Relaxed structures: amorphous SiO2/HfO2 with an oxide layer of 75% Li and 25% Bi

Each slab has the added oxide between SiO2 below and HfO2 above. Learned potentials melted, quenched and relaxed it. DFT then relaxed only its middle, for up to 12 steps.

A slab (Bi2Hf24Li6O102Si24), relaxed in r2SCAN:
158
Lattice="10.5 0 0 0 10.5 0 0 0 28" pbc="T T F"
O 7.549 8.555 5.146
O 9.002 6.321 5.327
O 10.416 8.448 5.283
O 5.518 10.246 5.49
O 6.22 2.295 5.678
Si 8.935 7.883 5.687
O 3.552 1.296 5.787
O 8.865 1.651 5.871
O 2.024 6.709 5.94
O 2.268 9.375 5.899
O 0.997 1.225 6.016
O 8.237 4.099 6.137
O 0.493 4.634 6.086
Si 5.123 1.172 6.168
Si 1.264 8.144 6.186
Si 6.49 9.203 6.225
Si 2.34 0.419 6.422
Si 7.66 2.62 6.39
Si 9.44 5.14 6.356
Si 10.136 1.412 6.841
Si 1.809 5.321 6.806
O 3.163 4.462 7.108
O 5.609 8.139 7.08
O 8.773 8.165 7.296
O 7.305 10.165 7.273
O 9.89 0.076 7.719
O 0.75 8.021 7.736
O 5.156 1.197 7.806
O 9.471 5.821 7.833
O 10.246 2.674 7.869
O 2.434 0.303 8.031
O 7.465 2.416 7.994
Si 8.641 9.618 7.998
O 1.423 5.681 8.359
O 5.323 3.706 8.506
Si 4.047 4.688 8.5
O 4.529 6.225 8.512
Si 0.167 6.698 8.532
Si 5.025 7.752 8.556
Si 6.013 2.256 8.703
O 3.753 8.69 8.973
Si 2.896 10.014 9.381
Si 10.236 2.651 9.535
O 6.226 7.901 9.607
O 8.311 9.531 9.611
O 3.264 4.288 9.822
O 0.578 3.982 9.957
O 0.059 6.942 10.111
O 6.077 1.813 10.23
O 1.597 9.542 10.235
O 3.837 0.415 10.338
O 0.29 1.39 10.3
O 8.775 3.054 10.275
Si 7.088 8.866 10.549
Li 9.486 0.13 10.848
Si 1.996 4.084 10.766
Si 5.185 0.795 11.146
Li 9.582 4.824 11.138
O 6.163 9.98 11.25
O 1.769 5.427 11.633
Si 0.819 6.682 11.573
O 7.761 7.907 11.646
O 2.239 2.865 11.72
Si 1.149 9.324 11.784
Si 8.699 2.631 11.881
O 10.013 9.051 11.978
O 1.74 7.862 12.151
O 9.118 1.163 12.32
O 9.926 6.482 12.418
O 4.855 1.492 12.529
O 9.98 3.507 12.557
Si 9.041 7.878 12.647
O 7.535 3.357 12.705
Hf 0.916 1.877 12.814
O 1.525 10.489 12.76
Li 6.233 4.495 13.203
Si 4.361 2.252 13.908
O 4.646 3.878 13.956
O 2.742 1.999 14.073
O 8.562 7.849 14.153
Hf 8.797 3.486 14.52
O 0.122 2.11 14.687
O 7.167 4.947 14.942
O 5.284 1.704 15.107
O 7.977 2.066 15.485
O 9.715 4.896 15.549
Hf 8.353 6.572 15.754
Li 9.239 0.738 15.903
Hf 5.23 4.394 15.906
Bi 1.729 1.644 16.096
O 10.107 7.228 16.535
Hf 6.482 1.419 16.758
O 3.868 3.265 16.843
O 0.171 0.087 16.92
O 4.597 5.968 16.867
O 7.068 7.421 16.914
O 0.965 3.421 17.072
Bi 1.377 8.48 17.129
O 5.272 10.32 17.142
O 6.323 3.368 17.337
Hf 0.154 5.398 17.376
O 8.015 0.373 17.505
Li 6.819 9.226 17.628
O 1.884 6.425 17.708
O 8.646 5.56 17.991
O 3.206 8.572 18.45
Hf 3.834 6.511 18.633
O 3.002 1.515 18.675
Hf 4.707 3.299 18.711
Hf 9.591 10.267 18.685
Hf 4.19 10.297 18.758
Hf 1.621 3.053 18.93
Hf 7.401 6.983 18.869
O 3.053 4.535 19.034
O 8.294 8.646 18.966
O 0.443 8.777 19.007
O 5.578 1.468 19.188
Li 8.891 3.954 19.22
O 5.595 8.137 19.22
O 0.22 1.517 19.284
O 0.296 4.631 19.254
O 5.597 5.137 19.267
O 4.213 3.194 20.883
O 9.465 3.198 20.873
O 4.214 6.691 20.883
O 9.465 6.69 20.873
O 4.218 10.191 20.881
O 9.469 10.19 20.873
O 1.493 3.186 21.075
O 6.74 3.19 21.078
O 1.493 6.686 21.077
O 6.742 6.689 21.079
O 1.495 10.187 21.072
O 6.743 10.189 21.074
Hf 0.383 1.435 21.357
Hf 5.63 1.438 21.367
Hf 0.379 4.936 21.36
Hf 5.628 4.94 21.368
Hf 0.382 8.435 21.358
Hf 5.631 8.439 21.366
Hf 2.963 3.185 22.467
Hf 8.218 3.189 22.461
Hf 2.965 6.685 22.467
Hf 8.219 6.687 22.462
Hf 2.965 10.185 22.465
Hf 8.219 10.187 22.459
O 4.261 1.439 22.838
O 9.513 1.441 22.827
O 4.258 4.94 22.841
O 9.511 4.941 22.834
O 4.26 8.438 22.838
O 9.513 8.438 22.829
O 1.818 1.434 22.889
O 7.073 1.438 22.888
O 1.817 4.934 22.89
O 7.071 4.939 22.892
O 1.818 8.437 22.889
O 7.072 8.44 22.889

A slab (Bi2Hf24Li6O102Si24), relaxed in r2SCAN:
158
Lattice="10.5 0 0 0 10.5 0 0 0 28" pbc="T T F"
O 5.884 4.93 5.469
O 6.747 2.186 5.555
O 7.482 9.965 5.621
O 4.007 6.961 5.753
O 6.456 7.503 5.767
O 4.28 2.982 5.918
O 2.395 1.121 6.037
O 2.08 8.963 5.961
Si 5.82 3.424 6.125
O 1.711 3.65 6.121
O 1.597 6.34 6.091
Si 5.43 6.338 6.197
Si 7.099 0.85 6.422
Si 2.645 7.499 6.443
Si 7.484 8.54 6.433
O 9.919 5.189 6.54
O 8.898 7.745 6.48
Si 2.865 2.581 6.558
Si 1.023 4.974 6.732
Si 1.762 10.338 6.792
O 0.201 0.15 7.121
O 5.765 0.5 7.321
O 8.332 1.097 7.441
Si 9.241 6.435 7.37
O 6.34 3.605 7.666
O 5.428 6.012 7.812
O 2.886 7.628 8.048
O 7.07 8.876 7.981
O 7.943 5.783 8.061
O 3.097 2.569 8.157
O 2.472 10.2 8.236
Si 9.657 0.679 8.252
O 1.308 4.886 8.334
Si 6.574 5.019 8.448
O 10.321 6.966 8.491
Si 6.027 9.979 8.572
O 10.076 2.051 9.046
Si 3.154 8.936 8.969
O 4.735 9.194 9.1
O 9.363 9.947 9.296
Si 0.522 5.788 9.439
Si 3.087 2.85 9.734
O 6.859 0.013 9.895
O 6.49 4.703 10.006
O 10.009 4.659 10.037
O 3.845 4.302 10.054
Si 10.452 3.074 10.276
Si 8.157 9.53 10.297
O 1.583 3.011 10.366
O 7.525 8.025 10.362
O 3.818 1.672 10.522
O 2.514 8.766 10.488
O 1.398 6.445 10.632
O 5.068 6.655 10.745
Si 5.101 5.018 10.82
Li 4.614 0.118 11.314
Si 6.242 7.631 11.359
Si 1.657 7.793 11.508
O 9.762 2.634 11.642
O 8.641 9.886 11.837
O 0.159 8.247 11.995
O 5.645 8.984 11.995
Li 6.731 0.011 12.272
O 5.239 4.406 12.295
O 5.408 1.355 12.646
Li 0.344 1.562 12.564
Bi 3.828 2.838 12.629
O 6.91 6.879 12.631
Si 9.775 9.294 12.925
O 2.447 7.53 12.953
Bi 8.444 4.154 13.169
O 0.357 10.425 13.329
O 1.452 4.529 13.48
O 1.538 1.897 14.019
Li 1.373 6.213 14.071
Hf 6.579 8.184 14.119
O 6.73 10.079 14.121
O 8.993 8.774 14.242
O 2.619 9.805 14.292
Si 3.027 8.233 14.383
Hf 6.064 1.405 14.517
O 7.555 2.708 14.483
Si 1.059 3.418 14.526
O 8.541 5.801 14.507
O 4.612 7.996 14.588
Si 1.402 0.367 14.715
O 4.448 2.7 14.678
O 9.935 3.255 14.709
O 2.228 7.553 15.661
O 0.167 0.009 15.786
O 1.792 3.668 15.973
O 7.26 7.891 16.082
O 5.078 0.844 16.215
O 2.329 0.893 16.161
O 7.865 0.802 16.291
Hf 8.514 6.054 16.421
Hf 8.967 9.426 16.425
Hf 8.619 2.794 16.477
O 7.214 4.342 16.466
Hf 3.73 2.503 16.572
O 4.205 4.399 16.713
Li 3.463 6.058 16.738
O 9.941 7.51 16.663
Li 3.755 9.987 16.841
O 9.777 4.66 17.071
O 10.343 2.265 17.521
Hf 1.038 0.669 17.749
Hf 1.172 7.891 17.675
Hf 6.36 0.764 17.822
Hf 1.014 4.068 17.804
Hf 5.817 4.517 17.874
O 4.933 6.407 17.889
Hf 6.155 7.917 17.901
O 10.311 9.549 17.995
O 5.141 9.569 17.992
O 5.157 2.508 18.059
O 1.866 5.995 18.076
O 2.355 9.47 18.155
O 7.706 9.499 18.184
O 7.711 2.445 18.278
O 2.341 2.481 18.271
O 7.524 6.172 18.272
O 1.193 0.785 19.905
O 6.444 0.782 19.907
O 1.189 4.272 19.915
O 6.44 4.272 19.909
O 1.192 7.771 19.904
O 6.442 7.772 19.902
O 3.718 0.775 20.096
O 8.968 0.778 20.103
O 3.714 4.271 20.109
O 8.965 4.275 20.112
O 3.714 7.769 20.093
O 8.965 7.777 20.1
Hf 2.598 2.522 20.395
Hf 7.85 2.526 20.397
Hf 2.597 6.019 20.394
Hf 7.85 6.025 20.391
Hf 2.602 9.523 20.382
Hf 7.852 9.527 20.39
Hf 5.184 0.772 21.486
Hf 10.437 0.776 21.49
Hf 5.185 4.27 21.492
Hf 10.433 4.274 21.498
Hf 5.182 7.769 21.481
Hf 10.434 7.775 21.487
O 1.225 9.527 21.849
O 1.226 2.522 21.869
O 4.034 2.518 21.921
O 6.474 2.524 21.866
O 9.286 2.525 21.925
O 1.224 6.027 21.866
O 4.035 6.025 21.918
O 6.473 6.024 21.858
O 9.284 6.03 21.92
O 4.035 9.52 21.907
O 6.473 9.523 21.854
O 9.286 9.526 21.918

A slab (Bi2Hf24Li6O102Si24), relaxed in r2SCAN:
158
Lattice="10.5 0 0 0 10.5 0 0 0 28" pbc="T T F"
O 0.84 8.941 5.262
O 9.098 7.178 5.504
O 3.725 9.862 5.525
O 5.346 7.885 5.581
O 6.382 10.398 5.716
O 1.665 0.791 5.829
O 8.989 4.465 5.767
O 8.192 1.866 5.922
O 2.261 3.598 5.993
O 4.191 5.452 5.957
O 6.791 5.821 5.982
Si 9.937 8.491 6.041
Si 2.143 9.735 5.966
Si 5.168 9.394 6.149
O 8.937 9.77 6.131
Si 8.383 5.905 6.251
Si 7.77 0.373 6.43
Si 5.375 6.476 6.38
Si 1.586 2.216 6.591
Si 9.028 3.075 6.618
O 0.037 2.566 6.797
Si 2.922 4.879 6.785
O 1.899 6.135 7.024
O 2.336 8.826 7.327
O 10.449 7.977 7.495
Si 1.474 7.513 7.804
O 5.347 9.317 7.777
O 8.534 5.994 7.876
O 7.542 0.557 8.025
O 2.355 1.893 7.977
O 5.153 6.781 7.977
O 8.458 3.424 8.116
O 3.437 4.273 8.216
Si 5.214 8.133 8.892
Si 2.932 2.97 9.031
Si 8.52 4.809 8.987
O 1.585 7.172 9.366
Si 7.422 0.668 9.644
O 4.511 2.799 9.724
O 3.894 8.573 9.719
O 7.004 4.662 9.769
O 9.804 4.922 9.887
O 7.047 2.158 10.11
O 6.352 7.83 10.059
O 1.887 3.253 10.189
O 8.816 0.159 10.258
Si 5.979 3.348 10.287
O 6.293 10.275 10.393
O 0.138 8.881 10.695
Si 1.126 7.607 10.846
O 0.576 1.121 10.879
Si 3.585 9.036 11.24
Si 10.103 10.351 11.161
Si 6.369 8.932 11.318
O 3.248 0.1 11.416
Si 1.18 2.507 11.441
Si 10.048 5.027 11.484
Li 6.951 5.475 11.588
O 0.588 6.278 11.608
O 2.384 8.086 11.747
O 5.786 3.877 11.836
O 0.09 3.576 11.985
O 4.923 8.74 12.101
O 8.69 5.319 12.26
O 7.382 8.834 12.52
O 2.254 2.222 12.602
O 9.897 10.264 12.735
Si 3.383 1.03 12.771
O 4.843 1.693 12.808
Si 5.726 2.985 13.312
Li 8.564 3.926 13.475
O 7.252 2.665 13.656
Bi 9.395 7.255 13.791
O 2.856 0.268 14.069
O 1.755 4.646 14.342
Bi 3.358 6.085 14.335
Si 9.708 10.338 14.341
O 4.987 3.813 14.483
Hf 6.617 9.065 14.615
O 8.13 0.15 14.66
Li 1.746 1.871 14.729
O 7.574 7.269 14.768
O 10.481 1.099 14.961
O 10.073 8.929 15.011
O 5.297 0.018 15.097
O 9.323 3.769 15.146
O 2.282 7.7 15.143
O 4.976 7.941 15.231
O 10.053 6.302 15.47
Hf 3.373 9.391 15.541
Hf 8.329 2.119 15.554
Hf 0.599 4.459 15.842
O 3.863 5.547 16.28
Li 8.28 6.22 16.381
O 6.6 2.422 16.453
O 1.649 9.748 16.511
O 1.486 2.668 16.62
Hf 5.184 3.963 16.628
O 6.932 9.138 16.661
O 6.481 5.46 16.96
O 1.268 5.882 17.031
Hf 0.448 7.874 16.964
Hf 5.631 0.563 17.099
Hf 0.432 0.776 17.184
O 9.18 1.713 17.235
O 4.215 1.997 17.189
Hf 5.652 7.3 17.211
O 4.238 9.654 17.337
O 9.171 7.333 17.771
O 9.938 9.657 17.785
Hf 2.699 2.614 18.414
O 4.117 4.206 18.381
Hf 2.763 5.858 18.382
O 4.157 7.255 18.384
Hf 8.086 9.169 18.398
O 6.775 0.319 18.719
O 1.504 7.63 18.75
Li 3.154 8.919 18.744
O 1.563 0.95 18.802
O 6.758 7.712 18.846
O 1.547 4.168 18.918
Li 9.344 6.112 19.167
O 2.773 2.39 20.506
O 8.021 2.401 20.498
O 2.775 5.896 20.505
O 8.024 5.887 20.497
O 2.771 9.392 20.505
O 8.019 9.389 20.497
O 0.247 2.394 20.692
O 5.495 2.394 20.692
O 0.25 5.895 20.697
O 5.498 5.892 20.69
O 0.245 9.394 20.691
O 5.494 9.394 20.693
Hf 1.364 0.643 20.988
Hf 6.611 0.644 20.98
Hf 1.367 4.143 20.988
Hf 6.618 4.143 20.983
Hf 1.366 7.644 20.99
Hf 6.613 7.643 20.98
Hf 4.032 2.392 22.088
Hf 9.279 2.393 22.081
Hf 4.035 5.891 22.086
Hf 9.279 5.891 22.084
Hf 4.029 9.392 22.089
Hf 9.277 9.392 22.081
O 7.988 0.644 22.446
O 7.989 7.64 22.45
O 2.738 0.642 22.46
O 5.181 0.643 22.512
O 10.428 0.643 22.51
O 2.743 4.145 22.458
O 5.185 4.142 22.51
O 7.99 4.145 22.459
O 10.432 4.141 22.512
O 2.741 7.645 22.461
O 5.183 7.642 22.509
O 10.43 7.644 22.513

A slab (Bi2Hf24Li6O102Si24), relaxed in r2SCAN:
158
Lattice="10.5 0 0 0 10.5 0 0 0 28" pbc="T T F"
O 9.739 0.756 5.149
O 1.187 9.284 5.279
O 9.006 8.667 5.477
O 8.738 3.546 5.576
O 8.251 6.157 5.561
Si 10.173 9.781 5.735
O 2.245 6.961 5.936
O 3.973 8.956 5.878
O 6.047 0.08 5.994
Si 9.345 2.083 6.06
O 5.645 2.652 6.086
O 3.972 4.904 6.085
O 6.487 8.022 6.147
Si 2.411 8.58 6.151
Si 8.047 7.609 6.274
Si 8.325 4.835 6.498
O 3.032 2.526 6.604
Si 5.438 9.182 6.554
O 0.265 2.458 6.726
Si 4.377 3.445 6.717
Si 6.451 1.424 6.798
O 8.058 1.578 6.92
Si 2.793 5.747 6.864
O 1.712 4.614 7.336
O 6.914 4.845 7.345
Si 1.647 2.975 7.358
O 10.213 9.863 7.356
O 9.506 5.06 7.61
O 2.159 9.079 7.687
O 8.411 7.379 7.883
O 3.34 6.514 8.177
O 5.422 9.258 8.197
O 5.941 1.275 8.331
O 4.755 3.789 8.278
O 0.404 7.352 8.28
Si 0.667 8.96 8.3
Si 9.608 6.411 8.509
Si 6.05 4.673 8.726
O 1.731 2.239 8.788
Si 5.292 0.065 9.199
O 5.534 6.111 9.401
Si 3.981 6.644 9.641
O 3.51 0.385 9.688
O 8.924 2.201 9.779
O 1.095 9.465 9.767
O 6.903 4.031 9.929
O 3.676 8.22 9.994
Si 2.531 1.891 10.131
O 9.475 6.049 10.061
Si 2.668 9.414 10.319
Li 9.977 0.976 10.517
O 5.928 10.464 10.62
Si 7.979 2.989 10.737
O 3.27 3.158 10.747
O 3.265 5.758 10.75
Li 7.241 6.1 11.015
O 1.448 1.338 11.14
O 0.978 4.501 11.075
Si 10.028 5.19 11.401
Si 2.572 4.484 11.503
O 8.809 4.135 11.64
O 7.109 2.021 11.74
O 2.378 9.597 11.866
O 7.481 7.565 12.001
O 10.146 10.348 12.05
Si 6.21 0.689 12.133
Si 1.177 0.194 12.328
Li 9.084 8.688 12.287
O 10.182 6.257 12.577
O 4.943 8.367 12.673
O 7.123 10.004 12.858
O 4.904 0.976 12.965
Si 6.52 8.375 12.981
O 2.857 4.503 13.052
Li 8.883 0.304 13.561
O 1.645 0.624 13.765
O 9.425 8.88 14.212
Bi 3.648 9.254 14.239
O 1.43 8.388 14.253
Hf 10.453 6.957 14.427
O 6.669 7.912 14.561
O 5.324 4.69 14.737
O 7.284 2.492 14.824
Hf 3.09 5.192 14.97
O 9.796 1.021 15.153
Bi 5.244 2.514 15.204
O 1.216 5.697 15.175
O 3.782 7.088 15.281
Hf 0.638 10.038 15.261
O 8.706 6.551 15.438
Hf 6.814 5.705 15.658
Hf 8.124 8.704 15.822
O 7.527 0.063 16.309
Hf 8.588 2.098 16.254
O 2.275 10.144 16.317
O 4.766 9.212 16.365
O 3.189 4.008 16.494
Si 4.465 7.632 16.697
O 10.08 8.972 16.68
O 7.361 4.274 16.816
O 9.988 3.403 16.903
O 5.673 6.582 16.993
O 5.35 2.523 17.387
O 7.463 8.314 17.655
O 3.437 7.733 17.912
Hf 3.294 9.98 18.041
O 7.817 1.722 18.19
O 10.419 6.584 18.18
O 3.016 1.411 18.315
Hf 7.084 10.242 18.287
Hf 3.475 3.27 18.377
Hf 10.377 4.616 18.362
Hf 6.829 3.445 18.585
Hf 10.37 8.492 18.623
O 1.771 4.339 19.047
O 1.58 9.442 19.04
O 5.214 9.966 19.01
Li 6.86 7.207 19.094
O 5.1 4.37 19.152
O 8.543 4.494 19.168
O 8.832 9.743 19.171
Li 3.229 6.898 19.469
O 3.413 3.081 20.761
O 6.901 3.079 20.764
O 10.389 3.08 20.758
O 3.423 8.333 20.754
O 6.913 8.33 20.759
O 10.403 8.331 20.756
O 3.409 0.36 20.947
O 10.404 0.359 20.949
O 6.907 0.36 20.956
O 3.411 5.608 20.957
O 6.907 5.609 20.962
O 10.406 5.606 20.956
Hf 1.656 4.5 21.241
Hf 5.159 4.495 21.25
Hf 8.653 4.494 21.247
Hf 1.657 9.75 21.234
Hf 5.16 9.745 21.237
Hf 8.655 9.745 21.24
Hf 3.405 1.831 22.342
Hf 6.903 1.832 22.349
Hf 10.4 1.832 22.341
Hf 3.414 7.086 22.341
Hf 6.912 7.086 22.348
Hf 10.409 7.084 22.342
O 1.648 3.13 22.708
O 5.153 3.128 22.726
O 8.647 3.129 22.725
O 1.664 8.384 22.705
O 5.164 8.382 22.717
O 8.66 8.381 22.719
O 1.654 0.691 22.759
O 5.151 0.685 22.765
O 8.656 0.686 22.767
O 1.66 5.944 22.765
O 5.159 5.94 22.773
O 8.662 5.938 22.771

A slab (Bi2Hf24Li6O102Si24), relaxed in r2SCAN:
158
Lattice="10.5 0 0 0 10.5 0 0 0 28" pbc="T T F"
O 0.157 7.94 5.342
O 8.508 2.124 5.375
O 2.84 7.321 5.425
O 8 7.351 5.386
O 0.565 1.267 5.529
O 2.162 9.77 5.539
O 5.884 2.443 5.614
O 5.411 6.386 5.59
O 3.276 1.653 5.746
O 7.429 4.682 5.743
O 9.048 9.944 5.741
Si 1.643 8.293 5.922
Si 9.534 1 6.008
Si 7.337 3.072 6.048
Si 9.2 8.319 5.992
Si 6.974 6.236 6.061
Si 1.981 0.748 6.155
Si 3.934 6.487 6.284
O 3.195 5.057 6.509
Si 4.66 1.943 6.564
O 4.979 0.571 7.38
O 1.437 8.235 7.519
O 9.583 1.3 7.611
O 9.196 7.953 7.595
O 7.467 2.858 7.656
O 4.41 3.12 7.653
O 7.012 6.582 7.663
O 4.149 7.168 7.726
O 1.915 0.639 7.8
Si 3.121 4.091 7.797
O 1.792 3.168 7.929
O 7.395 0.229 8.226
Si 8.22 1.629 8.414
Si 5.835 0.018 8.633
Si 8.152 7.243 8.623
Si 1.863 1.843 8.892
O 3.363 5.021 9.097
Si 3.92 6.543 9.203
Si 1.582 8.397 9.197
O 8.602 5.854 9.395
O 7.776 8.353 9.691
O 0.557 1.826 9.801
O 2.792 7.475 9.821
O 3.118 2.048 9.934
O 1.736 9.8 9.871
O 8.221 1.881 9.983
O 5.317 10.005 9.972
O 5.242 6.532 10.114
O 0.312 7.641 10.064
Li 9.425 9.189 10.245
Si 8.39 5.487 10.943
Li 6.715 9.138 10.997
Si 0.246 1.221 11.29
O 7.85 4.017 11.303
Si 2.715 2.49 11.442
Li 2.66 9.963 11.431
O 9.868 10.454 11.42
Si 8.418 2.52 11.466
O 1.892 3.89 11.511
O 9.863 5.629 11.588
Si 0.22 7.003 11.563
Si 5.732 6.456 11.654
O 7.351 6.498 11.701
O 9.955 2.521 11.931
O 1.771 1.276 12.042
O 5.352 5.008 12.253
O 1.617 6.446 12.25
O 4.021 2.696 12.358
O 5.089 7.692 12.462
O 7.619 1.723 12.61
O 10.011 7.978 12.615
Si 1.711 4.881 12.774
Si 4.466 4.047 13.17
Li 3.128 7.311 13.235
O 6.776 9.893 13.229
O 3.108 9.438 13.279
O 3.161 4.964 13.544
Si 7.775 0.567 13.757
O 0.682 4.408 13.904
Hf 5.018 9.201 13.883
O 9.142 10.347 14.231
O 5.207 3.557 14.475
Hf 9.63 8.424 14.469
Bi 2.255 0.096 14.889
O 4.529 0.491 14.935
O 7.246 1.353 15.106
O 7.898 7.474 15.13
O 0.992 8.911 15.104
O 4.566 7.867 15.208
O 0.14 6.692 15.405
Bi 7.896 4.921 15.512
Hf 5.568 2.043 15.73
Hf 0.658 4.831 15.842
O 9.575 3.713 16.462
O 2.363 4.213 16.556
O 6.452 3.901 16.65
O 2.73 9.442 16.78
O 6.24 9.358 16.822
O 9.545 8.736 16.876
Hf 1.129 7.935 16.994
Hf 7.616 7.868 17.071
Hf 4.398 8.224 17.162
O 8.145 5.916 17.398
O 5.287 1.523 17.624
O 2.952 6.91 17.641
O 0.684 6.029 17.747
O 0.195 1.144 17.763
O 5.847 6.826 17.761
Hf 9.594 2.718 18.261
Hf 2.464 5.02 18.343
O 8.168 1.101 18.404
Hf 6.261 4.933 18.383
Hf 9.665 10.113 18.406
Hf 6.284 0.098 18.459
Li 2.693 10.232 18.631
Li 9.632 5.705 18.746
O 4.397 4.284 18.804
O 0.854 8.977 18.802
O 0.807 3.71 18.912
O 7.872 9.006 18.877
O 4.569 9.359 18.882
O 7.95 3.83 18.956
O 2.668 5.13 20.541
O 6.165 5.137 20.539
O 9.666 5.131 20.537
O 2.668 10.378 20.541
O 6.166 10.386 20.537
O 9.663 10.382 20.538
O 2.665 2.601 20.733
O 6.165 2.609 20.731
O 9.666 2.604 20.733
O 2.665 7.851 20.735
O 6.165 7.859 20.738
O 9.666 7.854 20.728
Hf 0.917 3.718 21.023
Hf 4.415 3.721 21.023
Hf 7.916 3.722 21.02
Hf 0.916 8.967 21.02
Hf 4.414 8.97 21.025
Hf 7.916 8.972 21.021
Hf 2.665 1.132 22.125
Hf 6.165 1.135 22.121
Hf 9.664 1.133 22.123
Hf 2.665 6.381 22.126
Hf 6.165 6.385 22.126
Hf 9.665 6.384 22.12
O 4.415 2.281 22.549
O 7.914 2.283 22.546
O 0.915 5.088 22.494
O 4.417 5.089 22.497
O 7.916 5.09 22.494
O 0.913 7.53 22.549
O 7.918 7.532 22.548
O 0.914 10.337 22.491
O 4.417 10.339 22.498
O 7.916 10.34 22.496
O 0.915 2.279 22.552
O 4.413 7.531 22.553

A slab (Bi2Hf24Li6O102Si24), relaxed in r2SCAN:
158
Lattice="10.5 0 0 0 10.5 0 0 0 28" pbc="T T F"
O 2.934 7.616 5.27
O 2.021 5.082 5.423
O 2.283 10.496 5.638
O 10.009 3.853 5.789
O 4.697 5.555 5.828
O 1.854 2.555 6.043
O 7.084 4.106 6.044
Si 3.159 6.142 5.954
Si 1.091 3.98 6.222
Si 2.674 8.983 6.152
O 6.705 0.15 6.402
Si 2.622 1.268 6.622
O 4.266 1.364 6.609
Si 8.585 3.684 6.635
O 9.384 10.019 6.599
Si 6.032 5.204 6.718
O 4.204 9.258 6.729
Si 5.177 0.056 7.009
O 8.49 2.088 6.979
O 6.965 6.523 6.971
O 1.292 8.655 6.983
Si 8.154 0.487 7.13
O 9.471 7.399 7.202
Si 10.236 8.835 7.394
O 2.877 6.383 7.541
O 1.141 4.42 7.788
O 8.774 4.814 7.815
Si 8.352 6.4 7.834
O 2.164 1.002 8.181
O 5.543 4.683 8.192
Si 2.068 5.465 8.604
O 5.476 10.496 8.572
O 8.065 0.122 8.708
O 10.206 9.215 8.975
O 4.55 2.329 9.35
Si 4.717 3.962 9.398
O 3.239 4.634 9.412
O 8.342 6.959 9.427
O 10.094 1.212 9.625
Si 1.248 1.319 9.588
O 1.24 6.335 9.625
Si 9.267 10.294 9.687
Si 5.114 0.878 9.858
O 1.549 0.032 10.478
O 1.464 2.672 10.476
O 5.643 4.218 10.686
O 4.101 10.434 10.693
O 6.394 1.083 10.82
Si 8.789 7.704 10.854
O 8.706 9.384 10.9
O 2.481 8.256 10.975
Si 1.385 7.055 11.063
Si 2.728 9.826 11.259
O 10.335 7.405 11.367
Li 8.469 2.88 11.517
O 7.759 7.219 11.997
Si 0.963 2.908 12.066
O 2.056 6.121 12.192
O 10.017 3.598 12.278
Si 5.744 4.016 12.298
Si 6.437 1.143 12.465
O 0.848 1.416 12.713
O 7.307 4.158 12.671
O 8.036 1.292 12.757
O 5.443 2.457 12.764
O 2.194 3.672 12.823
O 4.518 4.964 12.814
O 2.739 10.097 12.846
Si 2.925 5.098 13.143
Li 4.649 8.932 13.299
O 5.852 10.424 13.283
Si 7.824 7.522 13.634
Si 1.788 0.579 13.818
O 9.018 8.625 13.793
Hf 9.247 0.195 14.115
Hf 8.825 4.103 14.098
O 6.446 8.099 14.27
Li 4.241 2.37 14.446
O 8.063 6.095 14.403
O 0.639 10.112 14.427
O 2.766 5.679 14.637
O 10.473 5.082 14.665
O 2.54 1.586 14.757
O 9.527 2.151 14.828
Bi 0.796 7.074 14.82
O 4.13 9.189 15.056
Li 1.133 3.572 15.345
Hf 5.935 9.974 15.371
O 4.78 3.958 15.514
O 5.307 1.308 15.653
Li 6.347 6.843 15.663
O 8.018 10.227 15.652
O 7.678 3.555 15.898
Li 2.882 1.675 16.649
O 2.178 7.292 16.614
O 10.135 7.422 16.625
Hf 3.781 5.255 16.652
Hf 5.87 2.795 16.843
O 2.338 3.819 16.763
Hf 9.054 2.154 16.902
Hf 3.475 8.913 16.89
O 10.038 0.396 16.972
O 10.236 3.781 16.965
O 4.869 7.02 16.95
Bi 8.791 5.565 17.106
O 7.535 7.594 17.122
Hf 8.985 9.119 17.291
O 2.298 10.442 17.251
O 5.449 9.584 17.44
O 7.35 1.65 17.803
O 5.301 4.444 17.906
Hf 1.208 3.918 18.395
Hf 1.227 7.263 18.474
Hf 6.056 7.837 18.502
O 0.204 8.99 18.521
Hf 0.861 0.487 18.606
O 2.637 5.574 18.604
O 4.933 1.938 18.673
O 2.144 2.155 18.799
O 10.433 5.723 18.803
O 7.825 9.625 18.817
O 10 2.168 18.866
O 3.329 8.451 18.861
O 7.93 4.889 18.973
Hf 6.25 0.61 19.52
O 5.254 6.267 19.738
Hf 6.136 4.273 19.768
O 7.641 7.376 20.017
O 2.105 0.21 20.284
O 7.006 2.522 20.29
O 5.632 8.901 20.285
O 10.116 0.185 20.408
O 1.74 4.066 20.409
O 1.959 7.325 20.424
Hf 3.316 2.073 20.546
Hf 8.922 1.931 20.698
O 4.365 3.892 20.699
Hf 3.259 5.686 20.724
Hf 8.955 5.753 20.664
O 10.002 7.543 20.662
Hf 3.547 9.11 20.733
O 9.611 3.849 20.903
O 4.543 0.534 20.971
O 7.615 0.346 21.067
Hf 8.618 9.053 21.069
O 7.046 5.266 21.443
Hf 6.173 7.13 21.522
O 4.177 7.277 21.784
Hf 0.923 0.283 21.997
Hf 0.748 3.898 22.103
Hf 0.862 7.436 22.123
O 2.136 2.115 22.209
O 10.131 1.933 22.391
O 2.128 5.541 22.432
O 10.152 5.724 22.444
O 2.216 9.161 22.363
O 7.448 8.256 22.474
O 10.189 9.194 22.547
